Relaxed crystal structures

Zr3TiO (Pm-3m), relaxed in r2SCAN+rVV10:
{"group": "Pm-3m", "cell": {"a": 4.465}, "sites": [["Zr", "3c", 0, 0.5, 0.5], ["Ti", "1a", 0, 0, 0], ["O", "1b", 0.5, 0.5, 0.5]]}

BaTiO3 (Pm-3m), relaxed in r2SCAN+rVV10:
{"group": "Pm-3m", "cell": {"a": 3.983}, "sites": [["Ba", "1a", 0, 0, 0], ["Ti", "1b", 0.5, 0.5, 0.5], ["O", "3c", 0, 0.5, 0.5]]}

SrTiO3 (Pm-3m), relaxed in r2SCAN+rVV10:
{"group": "Pm-3m", "cell": {"a": 3.897}, "sites": [["Sr", "1a", 0, 0, 0], ["Ti", "1b", 0.5, 0.5, 0.5], ["O", "3c", 0, 0.5, 0.5]]}

RaTiO3 (Pm-3m), relaxed in r2SCAN+rVV10:
{"group": "Pm-3m", "cell": {"a": 4.038}, "sites": [["Ra", "1a", 0, 0, 0], ["Ti", "1b", 0.5, 0.5, 0.5], ["O", "3c", 0, 0.5, 0.5]]}

Ba2TiGeO6 (Pm-3m), relaxed in r2SCAN+rVV10:
{"group": "Pm-3m", "cell": {"a": 7.885}, "sites": [["Ba", "8g", 0.252, 0.252, 0.252], ["Ti", "1a", 0, 0, 0], ["Ti", "3d", 0.5, 0, 0], ["Ge", "3c", 0, 0.5, 0.5], ["Ge", "1b", 0.5, 0.5, 0.5], ["O", "6e", 0.2513, 0, 0], ["O", "12h", 0.2552, 0.5, 0], ["O", "6f", 0.2521, 0.5, 0.5]]}

BaGeO3 (Pm-3m), relaxed in r2SCAN+rVV10:
{"group": "Pm-3m", "cell": {"a": 3.904}, "sites": [["Ba", "1a", 0, 0, 0], ["Ge", "1b", 0.5, 0.5, 0.5], ["O", "3c", 0, 0.5, 0.5]]}

TiO2 (Pm-3m), relaxed in r2SCAN+rVV10:
{"group": "Pm-3m", "cell": {"a": 8.068}, "sites": [["Ti", "1a", 0, 0, 0], ["Ti", "12i", 0, 0.2788, 0.2788], ["O", "6e", 0.242, 0, 0], ["O", "8g", 0.2315, 0.2315, 0.2315], ["O", "12h", 0.2559, 0.5, 0]]}

TiO2 (Pm-3m), relaxed in r2SCAN:
{"group": "Pm-3m", "cell": {"a": 8.085}, "sites": [["Ti", "1a", 0, 0, 0], ["Ti", "12i", 0, 0.2789, 0.2789], ["O", "6e", 0.2418, 0, 0], ["O", "8g", 0.2311, 0.2311, 0.2311], ["O", "12h", 0.2565, 0.5, 0]]}

CsLaTi2O6 (Pm-3m), relaxed in r2SCAN+rVV10:
{"group": "Pm-3m", "cell": {"a": 7.936}, "sites": [["Cs", "1a", 0, 0, 0], ["Cs", "3d", 0.5, 0, 0], ["La", "3c", 0, 0.5, 0.5], ["La", "1b", 0.5, 0.5, 0.5], ["Ti", "8g", 0.2506, 0.2506, 0.2506], ["O", "12i", 0, 0.2682, 0.2682], ["O", "12j", 0.5, 0.2641, 0.2641]]}

RbLaTi2O6 (Pm-3m), relaxed in r2SCAN+rVV10:
{"group": "Pm-3m", "cell": {"a": 7.841}, "sites": [["Rb", "1a", 0, 0, 0], ["Rb", "3d", 0.5, 0, 0], ["La", "3c", 0, 0.5, 0.5], ["La", "1b", 0.5, 0.5, 0.5], ["Ti", "8g", 0.2479, 0.2479, 0.2479], ["O", "12i", 0, 0.2636, 0.2636], ["O", "12j", 0.5, 0.261, 0.261]]}

Ra7Ti8O24 (Pm-3m), relaxed in r2SCAN+rVV10:
{"group": "Pm-3m", "cell": {"a": 8.04}, "sites": [["Ra", "3d", 0.5, 0, 0], ["Ra", "3c", 0, 0.5, 0.5], ["Ra", "1b", 0.5, 0.5, 0.5], ["Ti", "8g", 0.2432, 0.2432, 0.2432], ["O", "12i", 0, 0.2508, 0.2508], ["O", "12j", 0.5, 0.2483, 0.2483]]}

Mn6Ti8O25 (Pm-3m), relaxed in r2SCAN+rVV10:
{"group": "Pm-3m", "cell": {"a": 7.906}, "sites": [["Mn", "6e", 0.2647, 0, 0], ["Ti", "8g", 0.275, 0.275, 0.275], ["O", "1a", 0, 0, 0], ["O", "12i", 0, 0.2395, 0.2395], ["O", "12j", 0.5, 0.2463, 0.2463]]}

RaTiO3 (R3m), relaxed in r2SCAN+rVV10:
{"group": "R3m", "cell": {"a": 5.766, "c": 7.113}, "sites": [["Ra", "3a", 0, 0, 0], ["Ti", "3a", 0, 0, 0.4821], ["O", "9b", 0.1612, 0.8388, 0.3518]]}

RaTiO3 (P63/mmc), relaxed in r2SCAN+rVV10:
{"group": "P6_3/mmc", "cell": {"a": 5.801, "c": 14.043}, "sites": [["Ra", "2b", 0, 0, 0.25], ["Ra", "4f", "1/3", "2/3", 0.096], ["Ti", "2a", 0, 0, 0], ["Ti", "4f", "1/3", "2/3", 0.8462], ["O", "6h", 0.521, 0.042, 0.25], ["O", "12k", 0.8346, 0.6692, 0.0801]]}

RaTiO3 (P4mm), relaxed in r2SCAN+rVV10:
{"group": "P4mm", "cell": {"a": 3.993, "c": 4.274}, "sites": [["Ra", "1a", 0, 0, 0], ["Ti", "1b", 0.5, 0.5, 0.5233], ["O", "1b", 0.5, 0.5, 0.943], ["O", "2c", 0.5, 0, 0.4752]]}
